Relaxed point defects in Cu2InAlTe4 (I-4)

Each is one defect in a periodic cell, named by the atoms that it adds and removes. Nearby atoms may have rearranged, and its site needn't be the most stable one. Unless it was free, the lattice is the bulk crystal's, which may come from another functional.

Ni in place of one Cu atom (Al6Cu11In6NiTe24, charge +1, atomic moments summing to 1.7 μB), relaxed in r2SCAN+rVV10:
48
Lattice="3.0532 -9.1595 -6.0909 3.0532 9.1595 -6.0909 9.1595 -3.0532 6.0909" pbc="T T T"
Cu 6.099 0.017 -12.165
Cu 6.107 -3.062 -9.145
Al 9.159 -0.012 -9.107
Ni 6.103 3.051 -9.068
Te 4.51 -4.453 -7.68
Te 7.704 -1.675 -7.68
Te 4.473 1.63 -7.734
In 6.104 -6.103 -6.077
Cu 3.057 -3.082 -6.07
Cu 9.163 -3.065 -6.099
In 6.118 -0.002 -6.099
In 12.227 -0.025 -6.077
Cu 9.143 3.049 -6.11
In 6.092 6.111 -6.088
Te 4.417 -7.687 -4.459
Te 7.78 -4.511 -4.504
Te 13.868 -4.519 -4.515
Te 4.446 -1.587 -4.515
Te 10.541 -1.613 -4.506
Te 7.749 1.615 -4.509
Te 4.446 4.494 -4.515
Al 12.173 -3.11 -3.07
Al 6.15 -3.012 -3.08
Cu 3.055 0.006 -3.053
Cu 9.154 0.005 -3.061
Cu 9.153 -6.119 -3.039
Al 6.093 3.054 -3.035
Al 12.207 3.067 -3.024
Te 10.773 -10.818 -1.61
Te 7.568 -7.512 -1.57
Te 4.679 -4.68 -1.641
Te 10.754 -4.743 -1.565
Te 1.452 -1.369 -1.582
Te 7.565 -1.38 -1.583
Te 4.644 1.396 -1.58
Te 10.752 1.399 -1.603
Te 7.557 4.712 -1.599
In 9.165 -3.046 -0.004
Cu 6.103 0.003 -0.002
Cu 12.22 0.002 -0.029
In 9.145 3.046 -0.002
Te 10.848 -7.585 1.629
Te 7.501 -4.659 1.567
Te 4.706 -1.442 1.578
Te 10.832 -1.448 1.567
Te 7.5 1.445 1.589
Cu 6.104 -3.055 3.036
Al 9.174 0.005 3.033

Ni in place of one Cu atom (Al6Cu11In6NiTe24, atomic moments summing to 0.9 μB), relaxed in r2SCAN+rVV10:
48
Lattice="3.0532 -9.1595 -6.0909 3.0532 9.1595 -6.0909 9.1595 -3.0532 6.0909" pbc="T T T"
Ni 6.108 -0.01 -12.161
Cu 6.1 -3.042 -9.148
Al 9.149 0.004 -9.135
Te 4.501 -4.449 -7.689
Te 7.702 -1.655 -7.681
Te 4.505 1.656 -7.68
In 6.11 -6.099 -6.096
Cu 9.16 -3.052 -6.095
In 6.098 -0.004 -6.088
Cu 9.147 3.048 -6.102
Te 4.442 -7.718 -4.536
Te 7.762 -4.498 -4.504
Te 13.867 -4.488 -4.529
Te 4.443 -1.607 -4.5
Te 10.562 -1.606 -4.506
Te 7.757 1.601 -4.507
Te 4.451 4.51 -4.511
Cu 3.057 -6.116 -3.054
Al 6.105 3.055 -3.052
Cu 9.15 -6.106 -3.042
Al 6.109 -3.051 -3.05
Al 12.215 -3.055 -3.041
Cu 3.045 0.002 -3.049
Cu 9.162 0 -3.049
Al 12.197 3.064 -3.049
Cu 9.159 6.1 -3.039
Te 10.803 -10.87 -1.587
Te 7.56 -7.513 -1.583
Te 4.644 -4.699 -1.595
Te 10.763 -4.711 -1.594
Te 7.553 -1.393 -1.591
Te 1.413 -1.345 -1.594
Te 4.656 1.403 -1.596
Te 10.758 1.402 -1.592
Te 7.551 4.7 -1.585
In 9.182 -9.181 -0.004
Cu 12.212 -6.113 -0.004
In 9.161 -3.051 -0.01
In 3.039 -3.027 -0.01
Cu 6.095 -0.003 -0.001
Cu 12.215 0.008 -0.009
In 9.147 3.038 0.013
Te 10.813 -7.548 1.595
Te 7.494 -4.655 1.569
Te 4.706 -1.448 1.597
Te 10.819 -1.446 1.57
Te 7.488 1.433 1.604
Al 9.168 -0.013 3.042

Ni in place of one Cu atom (Al6Cu11In6NiTe24, charge +2, atomic moments summing to 0.9 μB), relaxed in r2SCAN+rVV10:
48
Lattice="3.0532 -9.1595 -6.0909 3.0532 9.1595 -6.0909 9.1595 -3.0532 6.0909" pbc="T T T"
Cu 6.099 -3.031 -9.179
Al 9.17 -0.009 -9.088
Cu 6.089 3.063 -9.132
Te 4.502 -4.419 -7.704
Te 7.677 -1.66 -7.677
Te 4.512 1.665 -7.675
Ni 3.131 -9.096 -6.102
In 6.121 -6.069 -6.109
Cu 9.144 -3.059 -6.108
In 6.084 -0.005 -6.053
In 12.208 -0.008 -6.07
Cu 9.143 3.04 -6.104
In 6.118 6.099 -6.053
Te 13.912 -4.458 -4.587
Te 4.465 -7.685 -4.479
Te 7.763 -4.489 -4.501
Te 4.416 -1.613 -4.482
Te 10.539 -1.613 -4.517
Te 7.761 1.604 -4.505
Te 4.442 4.493 -4.504
Cu 9.16 -6.102 -3.061
Al 12.224 -3.032 -3.053
Cu 9.148 -0.01 -3.059
Al 12.177 3.031 -3.063
Cu 9.145 6.083 -3.059
Al 6.1 -3.049 -3.024
Cu 3.016 -0.012 -3.032
Al 6.101 3.043 -3.03
Te 10.753 -10.875 -1.588
Te 7.577 -7.483 -1.589
Te 4.644 -4.715 -1.59
Te 10.776 -4.712 -1.622
Te 1.41 -1.413 -1.578
Te 7.56 -1.386 -1.588
Te 4.639 1.381 -1.591
Te 10.748 1.37 -1.604
Te 7.552 4.709 -1.587
Cu 12.208 -6.1 -0.016
In 9.167 -3.058 -0.007
Cu 6.102 0.002 -0.005
Cu 12.21 0.003 -0.009
In 9.155 3.029 -0.001
Te 10.827 -7.546 1.572
Te 7.491 -4.663 1.556
Te 10.826 -1.454 1.573
Te 4.72 -1.435 1.595
Te 7.5 1.435 1.596
Al 9.172 -0.018 3.056

Ni in place of one Cu atom (Al16Cu31In16NiTe64, charge -1), relaxed in r2SCAN+rVV10:
128
Lattice="0 -12.2127 -12.1818 -12.2127 0 -12.1818 12.2127 0 -12.1818" pbc="T T T"
Te -1.614 -10.556 -32.054
Cu -3.049 -9.163 -30.455
Te -4.457 -10.608 -28.869
Te 1.651 -10.613 -28.871
Te -1.653 -7.704 -28.87
Cu -3.055 -12.21 -27.413
Al 0.002 -9.156 -27.417
Te -1.442 -10.815 -25.953
Te 4.671 -10.819 -25.955
Te -4.664 -7.498 -25.952
Te 1.439 -7.493 -25.952
Te -7.56 -10.809 -25.948
Te -1.45 -4.696 -25.946
Cu 0.001 -12.211 -24.359
Cu 6.123 -12.208 -24.361
In -3.054 -9.157 -24.371
In 3.058 -9.156 -24.385
Cu -0.003 -6.093 -24.359
Cu 6.108 -6.105 -24.355
In -9.192 -9.188 -24.328
In -3.026 -3.025 -24.327
Te -10.892 -10.812 -22.826
Te -4.712 -10.761 -22.777
Te 1.404 -10.756 -22.778
Te 7.528 -10.751 -22.786
Te -7.507 -7.552 -22.775
Te -1.4 -7.554 -22.775
Te 4.71 -7.561 -22.775
Te -4.712 -4.659 -22.773
Te 1.408 -4.643 -22.782
Te -1.326 -1.404 -22.825
Al -9.19 -12.191 -21.364
Al -3.025 -0.021 -21.363
Al -3.055 -12.21 -21.321
Cu -12.204 -9.179 -21.342
Cu -6.11 -9.156 -21.318
Cu 0.002 -9.157 -21.319
Cu 6.115 -9.168 -21.326
Al -9.154 -6.107 -21.319
Al -3.061 -6.104 -21.32
Al 3.048 -6.101 -21.333
Cu -6.108 -3.055 -21.315
Cu -0.012 -3.04 -21.34
Te -7.728 -10.554 -19.874
Te -1.609 -10.554 -19.858
Te 4.499 -10.555 -19.858
Te -10.607 -7.772 -19.875
Te -4.494 -7.77 -19.855
Te 1.614 -7.762 -19.859
Te 7.72 -7.766 -19.866
Te -7.723 -4.442 -19.852
Te -1.609 -4.442 -19.872
Te 4.495 -4.446 -19.865
Te -4.488 -1.656 -19.873
Te 1.612 -1.658 -19.874
In -6.11 -12.197 -18.289
Cu -9.163 -9.161 -18.278
Cu -3.052 -9.162 -18.263
Cu 3.052 -9.163 -18.264
In -6.106 -6.106 -18.285
In -0.013 -6.111 -18.284
In 6.108 -6.106 -18.288
Cu -9.162 -3.049 -18.259
Cu -3.05 -3.049 -18.278
Cu 3.049 -3.049 -18.276
In -6.105 -0.016 -18.283
In 0.001 0 -18.304
Te -4.446 -10.615 -16.674
Te 1.651 -10.607 -16.675
Te -7.765 -7.71 -16.694
Te -1.652 -7.716 -16.676
Te 4.453 -7.705 -16.684
Te -10.565 -4.496 -16.675
Te -4.45 -4.498 -16.693
Te 1.65 -4.505 -16.689
Te 7.76 -4.503 -16.684
Te -7.772 -1.595 -16.669
Te -1.652 -1.597 -16.689
Te 4.455 -1.601 -16.69
Cu -3.034 -12.201 -15.211
Al -6.103 -9.151 -15.236
Al -0.023 -9.188 -15.194
Al 6.1 -9.164 -15.224
Cu -9.158 -6.106 -15.236
Cu -3.056 -6.104 -15.236
Cu 3.045 -6.11 -15.227
Cu 9.165 -6.1 -15.225
Al -6.111 -3.058 -15.235
Al -0.003 -3.054 -15.234
Al -12.194 -3.025 -15.193
Al 6.111 -3.046 -15.226
Cu -9.184 -0.01 -15.204
Cu 3.056 0 -15.231
Te -4.673 -7.49 -13.777
Te 1.446 -7.515 -13.766
Te -7.539 -4.722 -13.777
Te -1.44 -4.716 -13.771
Te 4.662 -4.713 -13.773
Te -4.671 -1.39 -13.772
Te 1.443 -1.395 -13.769
Te 7.558 -1.401 -13.767
Te -1.391 -10.896 -13.72
Te -10.826 -1.319 -13.717
In -3.024 -9.184 -12.25
Cu 0.004 -6.116 -12.178
Cu 6.104 -6.106 -12.18
In -3.056 -3.053 -12.203
In 3.057 -3.053 -12.188
In -9.186 -3.029 -12.249
Cu -6.12 0 -12.178
Ni 12.209 -0.003 -12.178
Te -1.407 -7.567 -10.602
Te 1.4 -4.655 -10.593
Te -4.708 -4.648 -10.593
Te -7.528 -1.458 -10.605
Te -1.403 -1.452 -10.596
Te 4.713 -1.447 -10.596
Al -3.047 -6.11 -9.152
Cu -0.001 -3.054 -9.137
Cu -6.114 -3.043 -9.145
Al 3.056 0 -9.14
Te -1.613 -4.45 -7.677
Te -4.498 -1.656 -7.678
Te 1.61 -1.656 -7.678
In 0.013 -6.104 -6.103
Cu -3.05 -3.049 -6.084
In 0.002 0.001 -6.087
Te -1.651 -1.602 -4.495

Pd in place of one Cu atom (Al16Cu31In16PdTe64, charge +1, atomic moments summing to 1.5 μB), relaxed in r2SCAN+rVV10:
128
Lattice="0 -12.2127 -12.1818 -12.2127 0 -12.1818 12.2127 0 -12.1818" pbc="T T T"
Cu -0.011 -9.131 -33.452
Te -1.617 -10.548 -32.019
Cu -3.064 -9.156 -30.434
Cu 3.058 -9.159 -30.435
Te -4.458 -10.614 -28.855
Te 1.657 -10.613 -28.858
Te -1.66 -7.705 -28.857
Al -0.001 -9.158 -27.409
Al 6.103 -9.158 -27.406
Cu 3.051 -6.104 -27.405
Te -7.555 -10.828 -25.948
Te -1.442 -10.822 -25.948
Te 4.664 -10.823 -25.946
Te -4.67 -7.499 -25.946
Te 1.441 -7.495 -25.945
Te -1.439 -4.715 -25.949
Pd -12.162 -12.206 -24.367
In -3.056 -9.163 -24.378
In 3.05 -9.161 -24.374
Cu -6.104 -6.103 -24.354
Cu -0.002 -6.106 -24.355
Cu 6.106 -6.111 -24.347
Te -4.715 -10.755 -22.773
Te 1.394 -10.761 -22.772
Te 7.503 -10.761 -22.778
Te -7.496 -7.558 -22.772
Te -1.4 -7.561 -22.777
Te 4.707 -7.564 -22.77
Te -4.712 -4.644 -22.779
Te 1.396 -4.647 -22.776
Te -10.806 -10.702 -22.695
Te -1.41 -1.457 -22.746
Al -9.149 -12.208 -21.31
Al 9.149 -12.201 -21.31
Cu -6.104 -9.154 -21.31
Cu -0.005 -9.162 -21.319
Cu 6.106 -9.167 -21.318
Al -3.054 -6.105 -21.333
Al 3.052 -6.107 -21.326
Al 9.152 -6.115 -21.327
Cu -6.103 -3.053 -21.313
Cu 0.002 -3.051 -21.312
Cu 6.093 -3.055 -21.323
Te -1.619 -10.552 -19.862
Te 4.492 -10.555 -19.859
Te -4.491 -7.76 -19.857
Te 1.609 -7.77 -19.864
Te 7.714 -7.775 -19.858
Te -7.715 -4.441 -19.857
Te -1.614 -4.437 -19.86
Te 4.489 -4.447 -19.856
Te -4.495 -1.665 -19.851
Te -7.706 -10.546 -19.841
Te -10.587 -7.757 -19.842
Te 1.615 -1.658 -19.848
In 6.108 -12.209 -18.286
Cu -3.054 -9.157 -18.27
Cu 3.049 -9.163 -18.268
In -6.107 -6.105 -18.283
In 0.009 -6.107 -18.289
In 6.101 -6.114 -18.289
Cu -9.163 -3.057 -18.27
Cu -3.053 -3.053 -18.26
Cu 3.05 -3.062 -18.258
Cu 9.15 -3.063 -18.275
In 0 0 -18.274
In 6.106 -0.017 -18.284
Te -4.458 -10.605 -16.693
Te 1.643 -10.62 -16.691
Te -7.764 -7.7 -16.678
Te -1.658 -7.702 -16.692
Te 4.442 -7.708 -16.682
Te -10.557 -4.522 -16.7
Te -4.444 -4.51 -16.683
Te 1.651 -4.512 -16.674
Te 7.758 -4.514 -16.684
Te -7.754 -1.61 -16.695
Te -1.658 -1.6 -16.676
Te 4.448 -1.604 -16.677
Cu 3.07 -12.208 -15.257
Cu 9.124 -0.015 -15.257
Al -0.014 -9.174 -15.235
Al 6.097 -9.16 -15.229
Cu -3.051 -6.111 -15.226
Cu 3.04 -6.123 -15.218
Cu 9.155 -6.106 -15.221
Al -6.105 -3.057 -15.228
Al -0.004 -3.057 -15.225
Al 6.099 -3.07 -15.232
Cu -3.057 -0.002 -15.22
Cu 3.052 -0.003 -15.221
Te -1.507 -10.824 -13.793
Te -4.676 -7.485 -13.772
Te 1.426 -7.519 -13.76
Te -7.531 -4.733 -13.773
Te -1.444 -4.721 -13.763
Te 4.654 -4.727 -13.765
Te -10.716 -1.449 -13.832
Te -4.67 -1.392 -13.763
Te 1.439 -1.394 -13.764
Te 7.537 -1.397 -13.77
In 3.053 -9.166 -12.189
In -3.068 -9.15 -12.206
Cu -0.004 -6.115 -12.17
In -9.145 -3.07 -12.208
In -3.057 -3.056 -12.193
In 3.051 -3.055 -12.193
In 9.166 -3.049 -12.206
Cu -6.111 0 -12.171
Cu -0.003 -0.002 -12.173
Cu 6.104 -0.004 -12.173
Te -1.401 -7.57 -10.59
Te -4.714 -4.653 -10.589
Te 1.394 -4.656 -10.594
Te -7.515 -1.451 -10.596
Te -1.402 -1.455 -10.592
Te 4.709 -1.458 -10.59
Al 3.056 -6.101 -9.144
Cu -0.005 -3.058 -9.137
Al -3.059 -0.001 -9.146
Al 3.051 -0.003 -9.143
Te -1.617 -4.453 -7.682
Te -4.5 -1.668 -7.684
Te 1.61 -1.668 -7.682
In -0.012 -6.111 -6.105
In -0.008 -0.008 -6.118
Te -1.66 -1.607 -4.509
Al 0.001 -3.076 -3.075

Pd in place of one Cu atom (Al16Cu31In16PdTe64, charge -1), relaxed in r2SCAN+rVV10:
128
Lattice="0 -12.2127 -12.1818 -12.2127 0 -12.1818 12.2127 0 -12.1818" pbc="T T T"
Cu -0.003 -9.148 -33.472
Te -1.622 -10.562 -32.043
Cu -3.053 -9.165 -30.448
Cu 3.058 -9.162 -30.445
Te -4.463 -10.609 -28.864
Te 1.65 -10.615 -28.868
Te -1.655 -7.706 -28.865
Al 0.001 -9.157 -27.414
Cu -3.049 -6.101 -27.404
Te 4.671 -10.821 -25.953
Te -4.667 -7.5 -25.953
Te -7.563 -10.814 -25.948
Te -1.444 -10.818 -25.95
Te 1.439 -7.493 -25.949
Te -1.449 -4.697 -25.945
In -3.057 -9.156 -24.371
In 3.059 -9.157 -24.384
Cu -0.005 -6.093 -24.357
In -9.18 -9.182 -24.334
Cu 6.108 -6.11 -24.348
In -3.036 -3.033 -24.335
Te -4.716 -10.761 -22.778
Te 1.403 -10.758 -22.777
Te 7.528 -10.761 -22.781
Te -1.403 -7.555 -22.774
Te 4.71 -7.565 -22.77
Te -7.504 -7.548 -22.777
Te -4.716 -4.664 -22.779
Te 1.406 -4.642 -22.781
Te -10.821 -10.734 -22.729
Te -1.396 -1.491 -22.72
Al -9.166 -12.188 -21.336
Cu -6.111 -9.156 -21.319
Cu -0.001 -9.158 -21.319
Cu 6.118 -9.173 -21.326
Al -9.154 -6.108 -21.318
Al -3.063 -6.103 -21.321
Al 3.049 -6.101 -21.335
Cu -6.104 -3.058 -21.318
Cu 0.009 -3.08 -21.289
Al -3.049 -0.031 -21.333
Te -7.713 -10.553 -19.855
Te -1.612 -10.557 -19.86
Te 4.499 -10.556 -19.859
Te -10.595 -7.762 -19.852
Te -4.497 -7.768 -19.859
Te 1.614 -7.76 -19.864
Te 7.719 -7.77 -19.862
Te -1.619 -4.456 -19.851
Te -7.718 -4.444 -19.856
Te 4.492 -4.449 -19.861
Te -4.504 -1.664 -19.852
Te 1.623 -1.659 -19.863
In -6.11 -12.205 -18.285
Cu -3.052 -9.158 -18.27
Cu 3.05 -9.162 -18.27
In -6.106 -6.107 -18.283
In -0.009 -6.112 -18.285
In 6.105 -6.111 -18.288
Cu -9.163 -3.056 -18.268
Cu -3.056 -3.053 -18.264
Cu 3.052 -3.056 -18.266
Cu 9.159 -3.057 -18.269
In -6.108 -0.014 -18.28
In 0.002 -0.004 -18.302
Te -4.458 -10.609 -16.692
Te 1.645 -10.602 -16.684
Te -7.762 -7.706 -16.683
Te -1.657 -7.701 -16.69
Te 4.449 -7.708 -16.684
Te -10.562 -4.513 -16.69
Te -4.452 -4.505 -16.684
Te 1.651 -4.512 -16.684
Te 7.756 -4.508 -16.684
Te -7.763 -1.605 -16.685
Te -1.651 -1.599 -16.685
Te 4.457 -1.605 -16.683
Cu 3.058 -12.21 -15.249
Al -6.102 -9.152 -15.231
Al -0.03 -9.166 -15.22
Al 6.096 -9.164 -15.221
Cu -9.157 -6.103 -15.228
Cu -3.057 -6.109 -15.228
Cu 3.043 -6.119 -15.221
Al -12.19 -3.052 -15.22
Al -6.113 -3.062 -15.232
Al -0.003 -3.059 -15.232
Al 6.111 -3.052 -15.222
Cu -3.058 0 -15.23
Cu 3.055 -0.003 -15.228
Te -1.478 -10.822 -13.816
Te -4.679 -7.488 -13.769
Te 1.442 -7.522 -13.763
Te -7.532 -4.729 -13.769
Te -1.439 -4.723 -13.766
Te 4.661 -4.717 -13.772
Te -10.745 -1.396 -13.813
Te -4.673 -1.393 -13.771
Te 1.442 -1.4 -13.767
Te 7.556 -1.402 -13.766
In -3.039 -9.174 -12.235
Cu 0.004 -6.122 -12.173
Cu 6.104 -6.108 -12.183
In -3.06 -3.059 -12.203
In 3.057 -3.058 -12.187
In -9.174 -3.043 -12.24
Cu -6.123 -0.003 -12.179
Cu -0.001 -0.002 -12.175
Cu 6.12 0.001 -12.176
Pd 12.203 -0.006 -12.185
Te -1.405 -7.574 -10.595
Te -4.71 -4.652 -10.59
Te 1.399 -4.657 -10.591
Te -7.528 -1.458 -10.602
Te -1.407 -1.456 -10.594
Te 4.712 -1.452 -10.593
Al -3.05 -6.115 -9.151
Cu -0.003 -3.057 -9.135
Cu -6.118 -3.047 -9.144
Al -3.06 0.001 -9.14
Al 3.055 -0.001 -9.138
Te -1.615 -4.457 -7.68
Te -4.5 -1.661 -7.679
Te 1.609 -1.658 -7.677
In 0.008 -6.108 -6.103
In -0.004 -0.003 -6.088
Te -1.652 -1.614 -4.501
Cu -3.074 -0.005 -3.073

Pd in place of one Cu atom (Al16Cu31In16PdTe64, atomic moments summing to 0.8 μB), relaxed in r2SCAN+rVV10:
128
Lattice="0 -12.2127 -12.1818 -12.2127 0 -12.1818 12.2127 0 -12.1818" pbc="T T T"
Cu -0.009 -9.148 -33.462
Te -1.622 -10.55 -32.017
Cu -3.059 -9.152 -30.434
Cu 3.057 -9.159 -30.434
Te -4.458 -10.61 -28.856
Te 1.654 -10.614 -28.857
Te -1.656 -7.699 -28.855
Al 0 -9.156 -27.407
Cu 3.05 -6.099 -27.401
Te -7.551 -10.823 -25.951
Te -1.443 -10.819 -25.946
Te 4.665 -10.821 -25.944
Te -4.664 -7.495 -25.945
Te 1.437 -7.493 -25.943
Te -1.439 -4.694 -25.946
In -9.188 -9.196 -24.363
In -3.055 -9.16 -24.371
In 3.052 -9.157 -24.374
Cu -0.005 -6.095 -24.355
Cu -6.109 -6.11 -24.349
Cu 6.106 -6.109 -24.346
Te -4.713 -10.757 -22.773
Te 1.398 -10.761 -22.773
Te 7.513 -10.761 -22.775
Te -7.511 -7.573 -22.779
Te -1.402 -7.555 -22.774
Te 4.706 -7.561 -22.769
Te -4.708 -4.644 -22.78
Te 1.398 -4.641 -22.778
Te -10.834 -10.755 -22.696
Te -1.385 -1.466 -22.691
Cu -6.107 -9.157 -21.311
Cu -0.002 -9.159 -21.32
Cu 6.111 -9.164 -21.322
Al -3.059 -6.107 -21.324
Al 3.05 -6.097 -21.331
Cu -6.111 -3.061 -21.311
Cu 0.009 -3.077 -21.279
Cu 6.097 -3.053 -21.325
Al -3.063 0 -21.304
Al 3.058 -0.008 -21.307
Te -1.616 -10.551 -19.863
Te 4.497 -10.555 -19.861
Te -7.718 -10.549 -19.852
Te -4.496 -7.764 -19.856
Te 1.611 -7.761 -19.868
Te 7.718 -7.771 -19.859
Te -7.721 -4.452 -19.855
Te 4.492 -4.445 -19.859
Te -4.5 -1.671 -19.85
Te -10.592 -7.765 -19.849
Te -1.623 -4.453 -19.848
Te 1.619 -1.669 -19.836
Cu -3.053 -9.157 -18.267
Cu 3.054 -9.156 -18.277
In -6.107 -6.108 -18.275
In 0.002 -6.111 -18.285
In 6.104 -6.109 -18.29
Cu -9.165 -3.058 -18.268
Cu -3.058 -3.058 -18.253
Cu 3.057 -3.066 -18.251
Cu 9.153 -3.059 -18.276
In -0.001 -0.003 -18.276
Te -4.472 -10.605 -16.699
Te 1.65 -10.61 -16.695
Te -7.768 -7.701 -16.674
Te -1.657 -7.698 -16.691
Te 4.448 -7.707 -16.685
Te -10.563 -4.518 -16.694
Te -4.448 -4.514 -16.674
Te 1.651 -4.517 -16.673
Te 7.758 -4.508 -16.684
Te -7.749 -1.61 -16.697
Te -1.657 -1.602 -16.674
Te 4.453 -1.605 -16.673
Cu 3.079 -12.204 -15.269
Cu 9.119 -0.011 -15.266
Al -6.11 -9.155 -15.224
Al -0.016 -9.165 -15.245
Al 6.101 -9.155 -15.226
Cu -3.053 -6.116 -15.217
Cu 3.045 -6.123 -15.217
Cu 9.162 -6.095 -15.217
Al -6.107 -3.06 -15.225
Al -0.003 -3.06 -15.224
Al 6.107 -3.061 -15.224
Cu -3.057 -0.001 -15.22
Cu 3.053 -0.003 -15.219
Te -1.498 -10.807 -13.831
Te -4.68 -7.49 -13.765
Te 1.433 -7.524 -13.762
Te -7.534 -4.728 -13.767
Te -1.439 -4.723 -13.761
Te 4.659 -4.723 -13.763
Te -10.721 -1.412 -13.832
Te -4.668 -1.394 -13.763
Te 1.44 -1.398 -13.763
Te 7.545 -1.394 -13.764
In -3.054 -9.164 -12.216
Cu 0.003 -6.12 -12.171
In -9.161 -3.053 -12.221
In -3.055 -3.059 -12.194
In 3.053 -3.057 -12.188
In 9.184 -3.022 -12.18
Cu -6.113 -0.001 -12.172
Cu -0.002 -0.002 -12.173
Cu 6.108 -0.001 -12.169
Pd 12.208 -0.006 -12.181
Te -1.401 -7.574 -10.593
Te -4.708 -4.655 -10.588
Te 1.398 -4.658 -10.59
Te -7.517 -1.456 -10.596
Te -1.404 -1.454 -10.592
Te 4.708 -1.457 -10.588
Al -3.053 -6.117 -9.147
Al 3.055 -6.109 -9.141
Cu -0.004 -3.056 -9.137
Al -3.059 0.001 -9.141
Al 3.052 -0.002 -9.139
Te -1.616 -4.454 -7.682
Te -4.503 -1.662 -7.682
Te 1.61 -1.663 -7.68
In -0.004 -6.11 -6.105
In -6.116 -0.005 -6.104
In -0.004 -0.001 -6.109
In 6.111 -0.001 -6.103
Te -1.659 -1.603 -4.511
Al 0.008 -3.052 -3.066

Ru in place of one Cu atom (Al6Cu11In6RuTe24, charge +1, atomic moments summing to 1.6 μB), loosely relaxed in r2SCAN+rVV10:
48
Lattice="3.0532 -9.1595 -6.0909 3.0532 9.1595 -6.0909 9.1595 -3.0532 6.0909" pbc="T T T"
Cu 6.126 -3.065 -9.121
Al 9.166 -0.016 -9.092
Cu 6.094 3.06 -9.128
Te 4.5 -4.442 -7.681
Te 7.698 -1.658 -7.66
Te 4.515 1.658 -7.67
In 6.133 -6.082 -6.105
Cu 9.158 -3.058 -6.082
In 6.098 -0.001 -6.065
In 12.218 -0.013 -6.065
Cu 9.14 3.035 -6.112
Cu 3.068 3.073 -6.106
Te 4.475 -7.683 -4.487
Te 7.77 -4.498 -4.494
Te 13.831 -4.539 -4.47
Te 4.44 -1.621 -4.499
Te 10.557 -1.616 -4.495
Te 7.767 1.604 -4.499
Te 4.451 4.509 -4.506
Cu 3.073 0.025 -3.084
Al 12.171 3.052 -3.08
Cu 9.124 6.084 -3.076
Cu 9.146 -6.111 -3.04
Al 6.111 -3.051 -3.041
Al 12.191 -3.041 -2.997
Cu 9.163 -0.003 -3.047
Al 6.113 3.057 -3.047
Te 10.748 -10.836 -1.661
Te 1.466 -1.371 -1.654
Te 7.569 -7.507 -1.576
Te 4.65 -4.712 -1.595
Te 10.748 -4.717 -1.582
Te 7.553 -1.387 -1.591
Te 4.659 1.401 -1.597
Te 10.766 1.398 -1.599
Te 7.549 4.716 -1.583
Cu 12.203 -6.114 -0.007
In 3.057 -3.047 0.011
In 9.151 -3.045 -0.01
Cu 6.101 0.004 -0.009
In 9.133 3.021 -0.01
Ru 12.198 6.096 -0.021
Te 7.481 -4.654 1.55
Te 10.82 -7.55 1.591
Te 4.705 -1.429 1.588
Te 10.83 -1.441 1.551
Te 7.48 1.439 1.599
Al 9.195 0.013 3.008

Ru in place of one Cu atom (Al6Cu11In6RuTe24, charge -1), loosely relaxed in r2SCAN+rVV10:
48
Lattice="3.0532 -9.1595 -6.0909 3.0532 9.1595 -6.0909 9.1595 -3.0532 6.0909" pbc="T T T"
Cu 6.115 -3.025 -9.155
Te 4.476 -4.461 -7.745
Te 7.701 -1.646 -7.665
Te 4.472 1.655 -7.695
In 6.021 -6.125 -6.084
Cu 9.132 -3.057 -6.057
In 6.083 0.004 -6.09
In 13.195 -0.847 -5.353
Te 4.459 4.551 -4.551
Te 7.729 -4.542 -4.494
Te 13.932 -4.397 -4.502
Te 4.415 -1.594 -4.495
Te 10.558 -1.57 -4.509
Te 7.746 1.632 -4.538
Te 4.407 -7.718 -4.381
Cu 8.961 5.979 -3.317
Al 6.095 -3.05 -3.062
Cu 9.143 0.039 -3.061
Al 6.078 3.067 -3.081
Cu 9.036 -6.199 -2.98
Cu 3.059 -6.021 -2.98
Al 12.109 -3.075 -3.019
Cu 2.984 0.019 -3.038
Al 6.186 -9.101 -2.943
Te 10.708 -4.765 -1.595
Te 7.541 -1.373 -1.614
Te 4.618 1.424 -1.611
Te 10.747 1.46 -1.63
Te 7.508 4.734 -1.618
Te 4.689 -4.67 -1.543
Te 1.257 -1.204 -1.546
Te 7.73 -7.748 -1.424
Cu 6.168 -6.24 -0.141
In 2.96 -2.951 -0.142
Cu 12.225 0.068 -0.062
Ru 11.926 -11.808 -0.012
Cu 12.227 -6.114 -0.035
In 9.137 -3.046 -0.031
Cu 6.104 0.05 -0.015
In 9.186 3.145 -0.019
Te 7.461 -4.707 1.466
Te 4.605 -1.394 1.484
Te 10.857 -1.431 1.483
Te 7.509 1.534 1.539
Te 10.829 -7.432 1.647
Al 9.174 -0.002 2.903
Al 9.115 -6.011 3.027
Te 7.481 -1.574 4.047

Ru in place of one Cu atom (Al6Cu11In6RuTe24, charge -3), loosely relaxed in r2SCAN+rVV10:
48
Lattice="3.0532 -9.1595 -6.0909 3.0532 9.1595 -6.0909 9.1595 -3.0532 6.0909" pbc="T T T"
Cu 6.064 -3.056 -9.158
Te 4.461 -4.495 -7.708
Te 7.693 -1.627 -7.737
Te 4.477 1.642 -7.73
Cu 3.079 -3.067 -6.09
Cu 9.189 -2.958 -6.116
In 6.087 -0.004 -6.123
In 6.099 -6.072 -5.996
Ru 15.003 -2.758 -6.026
In 13.28 -0.908 -5.362
Te 7.74 1.631 -4.552
Te 4.442 4.555 -4.585
Te 4.44 -7.695 -4.469
Te 13.855 -4.471 -4.523
Te 7.845 -4.419 -4.474
Te 4.435 -1.578 -4.48
Te 10.593 -1.519 -4.508
Al 12.105 -3.117 -3.058
Al 6.131 -3.039 -3.058
Cu 2.963 0.041 -3.053
Al 6.069 3.092 -3.106
Al 6.182 -9.039 -3.004
Cu 3.105 -6.026 -3.001
Cu 9.142 0.053 -3.046
Cu 9.03 -6.162 -2.948
Te 4.748 -4.693 -1.556
Te 7.539 -1.355 -1.586
Te 4.608 1.459 -1.642
Te 10.715 1.496 -1.597
Te 7.516 4.74 -1.647
Te 10.715 -4.75 -1.549
Te 1.234 -1.122 -1.535
Te 7.764 -7.786 -1.422
In 2.928 -2.956 -0.244
Cu 6.215 -6.272 -0.14
Cu 12.219 0.049 -0.095
In 9.132 -3.041 0.009
Cu 6.015 0.019 -0.04
In 9.073 3.105 0.067
Te 7.462 -4.728 1.479
Te 4.545 -1.439 1.466
Te 10.829 -1.38 1.499
Te 7.379 1.469 1.561
Te 10.818 -7.435 1.677
Cu 5.922 -3.15 2.765
Al 9.088 0 2.961
Al 9.139 -5.991 3.08
Te 7.583 -1.722 4.073
